Relaxed structures: P4/mmm NbIr(100) on Fm-3m TiN(100)

3 cells of NbIr(100) on 4 of TiN(100), with [010] along [011]; the film is strained by +4.9% and +3.5% in the plane and −3.0% along its normal. The learned potential PET-MAD placed the film on the substrate, for up to three pairs of terminations. DFT then relaxed up to 6 Å on each side of the interface, with the rest of the substrate held and the rest of the film rigid, and the same atoms of each slab alone.

The interface (15 Ir, 24 N, 15 Nb and 24 Ti atoms), relaxed in r2SCAN+rVV10:
78
Lattice="2.9929 0 0 0 11.9716 0 0 0 38.4" pbc="T T F"
N 0.001 0 6.816
N 0.001 2.993 6.816
N 0.001 5.985 6.816
N 0.001 8.978 6.816
Ti 1.496 1.494 6.998
Ti 1.496 4.487 6.998
Ti 1.496 7.48 6.998
Ti 1.496 10.473 6.998
N 1.496 1.495 8.979
Ti 2.991 2.991 8.999
N 1.496 4.488 8.979
Ti 2.991 5.984 8.999
N 1.496 7.48 8.979
Ti 2.991 8.977 8.999
N 1.496 10.473 8.979
Ti 2.991 11.97 8.999
Ti 1.494 1.496 11.079
N 2.992 2.992 11.109
Ti 1.494 4.489 11.079
N 2.992 5.984 11.109
Ti 1.494 7.482 11.079
N 2.992 8.977 11.109
Ti 1.494 10.475 11.079
N 2.992 11.97 11.109
Ti 2.991 0.006 13.225
N 1.495 1.495 13.224
Ti 2.991 2.984 13.225
N 1.495 4.481 13.202
Ti 2.991 5.97 13.199
N 1.495 7.481 13.162
Ti 2.991 8.992 13.199
N 1.495 10.481 13.202
Ti 1.495 4.471 15.301
N 2.992 5.979 15.3
Ti 1.495 7.48 15.251
N 2.991 8.982 15.3
Ti 1.495 10.49 15.302
Ti 1.495 1.495 15.352
N 2.992 2.995 15.41
N 2.991 11.966 15.41
N 1.495 7.48 17.299
N 1.495 1.495 17.402
N 1.495 4.511 17.419
Ti 2.992 6.05 17.369
Ti 2.992 8.91 17.369
N 1.495 10.448 17.421
Ti 2.992 3.042 17.568
Ti 2.992 11.919 17.567
Ir 1.496 1.491 19.432
Ir 1.496 5.242 19.429
Ir 1.497 9.705 19.432
Nb 0 7.471 20.456
Nb 2.992 3.394 20.869
Nb 2.992 11.559 20.865
Ir 1.497 5.552 22.087
Ir 1.497 9.395 22.087
Ir 1.497 1.489 22.194
Nb 0.001 7.475 23.447
Nb 0.001 3.548 23.563
Nb 0.002 11.399 23.56
Ir 1.499 1.488 24.904
Ir 1.499 5.478 24.904
Ir 1.499 9.469 24.904
Nb 0.002 3.483 26.288
Nb 0.002 7.474 26.288
Nb 0.002 11.464 26.288
Ir 1.498 1.485 27.693
Ir 1.498 5.476 27.693
Ir 1.498 9.466 27.693
Nb 2.992 3.483 28.999
Nb 2.992 7.473 28.999
Nb 2.992 11.464 28.999
Ir 1.492 1.482 30.579
Ir 1.492 5.473 30.579
Ir 1.492 9.463 30.579
Nb 2.985 3.479 31.593
Nb 2.985 7.469 31.593
Nb 2.985 11.46 31.593

The strained slab of P4/mmm NbIr(100) alone (15 Ir and 15 Nb atoms), relaxed in r2SCAN+rVV10:
30
Lattice="2.9929 0 0 0 11.9716 0 0 0 25.6" pbc="T T F"
Ir 1.508 1.485 6.78
Ir 1.507 5.476 6.779
Ir 1.506 9.465 6.78
Nb 0.008 3.479 7.839
Nb 0.009 7.467 7.838
Nb 0.011 11.46 7.837
Ir 1.505 1.472 9.391
Ir 1.504 5.463 9.391
Ir 1.506 9.455 9.391
Nb 0.009 3.471 10.735
Nb 0.009 7.462 10.735
Nb 0.008 11.452 10.735
Ir 1.505 1.476 12.156
Ir 1.505 5.466 12.156
Ir 1.505 9.457 12.156
Nb 0.009 3.471 13.54
Nb 0.009 7.462 13.54
Nb 0.009 11.452 13.54
Ir 1.505 1.473 14.945
Ir 1.505 5.464 14.945
Ir 1.505 9.454 14.945
Nb 0.006 3.471 16.25
Nb 0.006 7.461 16.25
Nb 0.006 11.452 16.25
Ir 1.499 1.47 17.83
Ir 1.499 5.46 17.83
Ir 1.499 9.451 17.83
Nb 2.991 3.466 18.845
Nb 2.991 7.457 18.845
Nb 2.991 11.447 18.845

The interface (15 Ir, 24 N, 15 Nb and 24 Ti atoms), relaxed in r2SCAN+rVV10:
78
Lattice="2.9929 0 0 0 11.9716 0 0 0 38.4" pbc="T T F"
N 0.001 0 6.73
N 0.001 2.993 6.73
N 0.001 5.985 6.73
N 0.001 8.978 6.73
Ti 1.496 1.494 6.913
Ti 1.496 4.487 6.913
Ti 1.496 7.48 6.913
Ti 1.496 10.473 6.913
N 1.496 1.495 8.893
Ti 2.991 2.991 8.914
N 1.496 4.488 8.893
Ti 2.991 5.984 8.914
N 1.496 7.48 8.893
Ti 2.991 8.977 8.914
N 1.496 10.473 8.893
Ti 2.991 11.97 8.914
Ti 1.494 1.496 10.993
N 2.992 2.992 11.023
Ti 1.494 4.489 10.993
N 2.992 5.984 11.023
Ti 1.494 7.482 10.993
N 2.992 8.977 11.023
Ti 1.494 10.475 10.993
N 2.992 11.97 11.023
N 1.497 1.483 13.077
Ti 0 2.991 13.094
N 1.497 4.5 13.077
Ti 0.001 6.009 13.128
Ti 0.001 8.978 13.137
Ti 0.001 11.946 13.129
N 1.497 7.493 13.155
N 1.497 10.462 13.155
N 0 2.993 15.11
Ti 1.497 1.471 15.155
Ti 1.497 4.514 15.156
N 0.003 5.99 15.256
N 0.006 8.978 15.322
N 0.003 11.966 15.257
Ti 1.502 7.488 15.358
Ti 1.502 10.469 15.358
Ti 2.991 2.993 17.068
Ti 0.01 0.173 17.345
N 1.499 1.593 17.321
N 1.499 4.392 17.322
Ti 0.01 5.813 17.344
N 1.508 7.408 17.418
N 1.508 10.549 17.418
Ti 0.008 8.978 17.478
Nb 1.422 2.992 19.419
Nb 1.517 7.137 19.491
Nb 1.517 10.819 19.491
Ir 0.102 0.926 20.642
Ir 0.102 5.058 20.642
Ir 0.069 8.978 20.771
Nb 1.664 2.993 22.133
Nb 1.621 6.942 22.269
Nb 1.621 11.014 22.27
Ir 0.145 1.021 23.493
Ir 0.145 4.964 23.493
Ir 0.132 8.978 23.521
Nb 1.624 2.992 24.912
Nb 1.624 6.983 24.912
Nb 1.624 10.973 24.912
Ir 0.128 0.997 26.296
Ir 0.128 4.988 26.296
Ir 0.128 8.978 26.296
Nb 1.623 2.996 27.705
Nb 1.623 6.986 27.705
Nb 1.623 10.977 27.705
Ir 0.129 0.998 29.058
Ir 0.129 4.989 29.058
Ir 0.129 8.979 29.058
Nb 1.624 3.002 30.62
Nb 1.624 6.992 30.62
Nb 1.624 10.983 30.62
Ir 0.139 0.997 31.7
Ir 0.139 4.987 31.7
Ir 0.139 8.978 31.7

The strained slab of P4/mmm NbIr(100) alone (15 Ir and 15 Nb atoms), relaxed in r2SCAN+rVV10:
30
Lattice="2.9929 0 0 0 11.9716 0 0 0 25.6" pbc="T T F"
Nb 1.439 2.996 6.744
Nb 1.445 6.987 6.744
Nb 1.443 10.977 6.744
Ir 0.064 1 7.824
Ir 0.064 4.991 7.824
Ir 0.063 8.982 7.823
Nb 1.628 2.996 9.323
Nb 1.626 6.986 9.324
Nb 1.627 10.977 9.324
Ir 0.179 1.001 10.666
Ir 0.179 4.992 10.666
Ir 0.179 8.982 10.666
Nb 1.696 2.996 12.059
Nb 1.696 6.987 12.059
Nb 1.696 10.977 12.059
Ir 0.2 1.001 13.442
Ir 0.2 4.992 13.442
Ir 0.2 8.982 13.442
Nb 1.694 3 14.851
Nb 1.694 6.99 14.851
Nb 1.694 10.981 14.851
Ir 0.201 1.002 16.204
Ir 0.201 4.993 16.204
Ir 0.201 8.983 16.204
Nb 1.695 3.006 17.766
Nb 1.695 6.996 17.766
Nb 1.695 10.987 17.766
Ir 0.211 1.001 18.846
Ir 0.211 4.991 18.846
Ir 0.211 8.982 18.846
